Relaxed structures: Cd0.25Mg0.75Se/Hg0.25Mg0.75Se on Hg0.25Mg0.75Se(110)

Each layer is strained to the substrate's lattice, and an alloy is one quasirandom cell.

Bulk Cd0.25Mg0.75Se, strained in its (110) plane (4 Cd, 12 Mg and 16 Se atoms), relaxed in r2SCAN+rVV10:
32
Lattice="8.4726 0 0 0 11.982 0 0 0 8.4349" pbc="T T T"
Mg 4.262 -0.001 1.04
Se 2.117 4.55 1.002
Se 6.353 4.541 0.998
Mg 4.238 6.011 1.025
Mg 8.468 6.01 1.026
Se 6.303 10.422 1.046
Se 2.184 10.472 0.999
Cd 8.466 11.954 1.021
Se 4.234 1.417 3.174
Se 8.47 1.455 3.206
Cd 2.126 3.024 3.171
Cd 6.341 3.022 3.168
Se 4.296 7.432 3.166
Se 8.419 7.449 3.159
Cd 2.128 8.962 3.174
Mg 6.352 8.982 3.176
Se 6.352 4.537 5.339
Se 2.113 4.551 5.336
Mg 4.24 5.991 5.288
Mg 8.46 6.006 5.285
Se 2.119 10.517 5.325
Se 6.347 10.477 5.277
Mg 4.241 11.973 5.311
Mg 8.462 11.951 5.291
Se 8.47 1.544 7.321
Se 4.239 1.513 7.391
Mg 2.121 2.995 7.389
Mg 6.351 2.992 7.389
Se 4.235 7.501 7.366
Se 8.471 7.513 7.372
Mg 2.121 8.966 7.365
Mg 6.35 8.967 7.363

Bulk Hg0.25Mg0.75Se, strained in its (110) plane (4 Hg, 12 Mg and 16 Se atoms), relaxed in r2SCAN+rVV10:
32
Lattice="8.4726 0 0 0 11.982 0 0 0 8.4588" pbc="T T T"
Mg 4.262 0.002 1.044
Se 2.118 4.55 0.986
Se 6.354 4.552 0.975
Mg 0.001 6.01 1.026
Mg 4.236 6.009 1.024
Se 6.279 10.403 1.049
Se 2.193 10.467 0.996
Hg 8.455 11.953 1.001
Se 4.242 1.4 3.186
Se 8.47 1.444 3.216
Hg 2.132 3.039 3.192
Hg 6.344 3.05 3.181
Se 4.318 7.415 3.169
Se 8.406 7.431 3.169
Hg 2.131 8.957 3.197
Mg 6.356 8.984 3.186
Mg 0.002 6.014 5.306
Mg 4.233 6.013 5.304
Se 6.348 10.462 5.292
Mg 8.451 11.935 5.302
Mg 4.26 11.972 5.328
Se 2.121 4.561 5.384
Se 6.35 4.568 5.374
Se 2.126 10.531 5.362
Se 8.453 1.556 7.307
Se 4.237 1.501 7.413
Mg 2.12 2.97 7.414
Mg 6.329 2.994 7.398
Se 0.001 7.515 7.397
Se 4.234 7.505 7.392
Mg 2.121 8.964 7.387
Mg 6.351 8.966 7.385

A superlattice of the two layers (8 Cd, 8 Hg, 48 Mg and 64 Se atoms), relaxed in r2SCAN:
128
Lattice="8.4726 0 0 0 11.982 0 0 0 33.7873" pbc="T T T"
Se 2.119 4.545 0.992
Se 6.354 4.538 0.99
Mg 4.241 6.002 1.028
Mg 8.469 6.002 1.031
Se 6.296 10.424 1.045
Se 2.178 10.47 0.994
Mg 4.251 11.977 1.031
Cd 8.462 11.958 1.016
Se 4.236 1.409 3.167
Se 8.471 1.454 3.208
Cd 2.13 3.024 3.167
Cd 6.34 3.024 3.166
Se 4.298 7.431 3.164
Se 8.417 7.444 3.162
Cd 2.127 8.963 3.175
Mg 6.351 8.98 3.174
Se 6.352 4.546 5.337
Se 2.121 4.555 5.333
Mg 4.241 5.999 5.289
Mg 8.468 6.003 5.29
Se 2.12 10.518 5.331
Se 6.351 10.473 5.276
Mg 4.247 11.966 5.302
Mg 8.461 11.952 5.291
Se 8.47 1.554 7.312
Se 4.24 1.51 7.38
Mg 2.129 2.995 7.377
Mg 6.345 2.994 7.377
Se 4.237 7.499 7.372
Se 8.47 7.51 7.378
Mg 2.122 8.958 7.366
Mg 6.349 8.968 7.365
Se 2.119 4.547 9.428
Se 6.354 4.538 9.424
Se 2.179 10.468 9.428
Cd 8.462 11.957 9.448
Mg 4.241 6.004 9.464
Mg 8.468 6.004 9.467
Se 6.295 10.422 9.479
Mg 4.251 11.978 9.464
Se 4.235 1.409 11.601
Se 8.47 1.453 11.64
Cd 2.129 3.023 11.602
Cd 6.34 3.023 11.601
Se 4.298 7.43 11.599
Se 8.416 7.443 11.599
Cd 2.126 8.962 11.61
Mg 6.35 8.979 11.608
Mg 4.239 5.998 13.724
Mg 8.466 6.002 13.727
Se 6.349 10.471 13.71
Mg 8.459 11.945 13.719
Mg 4.246 11.965 13.737
Se 6.35 4.545 13.771
Se 2.12 4.554 13.769
Se 2.12 10.516 13.766
Se 8.467 1.57 15.719
Se 4.238 1.509 15.814
Mg 2.133 2.996 15.815
Mg 6.337 2.994 15.813
Se 4.235 7.497 15.806
Se 8.468 7.509 15.814
Mg 2.119 8.952 15.798
Mg 6.347 8.965 15.797
Se 6.354 4.553 17.846
Mg 4.251 0.009 17.901
Se 2.119 4.56 17.855
Mg 4.239 6.009 17.904
Mg 8.471 6.01 17.908
Se 6.269 10.406 17.918
Se 2.193 10.463 17.858
Hg 8.453 11.955 17.866
Se 4.324 7.415 20.049
Se 8.399 7.431 20.048
Se 4.238 1.394 20.052
Se 8.469 1.442 20.09
Hg 2.13 3.041 20.059
Hg 6.341 3.049 20.054
Hg 2.131 8.957 20.069
Mg 6.355 8.991 20.059
Mg 4.239 6.007 22.182
Mg 8.47 6.009 22.184
Se 2.122 10.528 22.24
Se 6.349 10.468 22.167
Mg 8.456 11.94 22.178
Mg 4.253 11.969 22.194
Se 2.122 4.57 22.25
Se 6.351 4.563 22.253
Se 8.464 1.566 24.177
Se 4.238 1.507 24.274
Mg 2.129 2.985 24.277
Mg 6.336 2.99 24.274
Se 4.236 7.5 24.268
Se 8.468 7.512 24.274
Mg 2.12 8.95 24.259
Mg 6.348 8.966 24.257
Se 2.12 4.558 26.311
Se 6.355 4.553 26.305
Se 2.193 10.465 26.317
Hg 8.454 11.956 26.33
Mg 4.252 0.009 26.363
Mg 4.239 6.008 26.363
Mg 8.471 6.009 26.366
Se 6.27 10.408 26.377
Se 4.239 1.396 28.511
Hg 2.132 3.044 28.518
Hg 6.342 3.051 28.514
Se 4.324 7.416 28.507
Se 8.399 7.433 28.505
Hg 2.131 8.959 28.528
Mg 6.355 8.993 28.518
Se 8.47 1.445 28.552
Mg 4.24 6.009 30.64
Mg 8.472 6.012 30.641
Se 6.351 10.471 30.626
Mg 8.457 11.948 30.643
Se 2.123 4.572 30.709
Se 6.353 4.565 30.713
Se 2.123 10.53 30.699
Mg 4.254 11.97 30.654
Se 4.24 1.508 32.734
Se 8.466 1.55 32.665
Mg 2.125 2.985 32.732
Mg 6.343 2.99 32.732
Se 4.238 7.503 32.727
Se 8.471 7.513 32.732
Mg 2.122 8.956 32.721
Mg 6.349 8.969 32.718
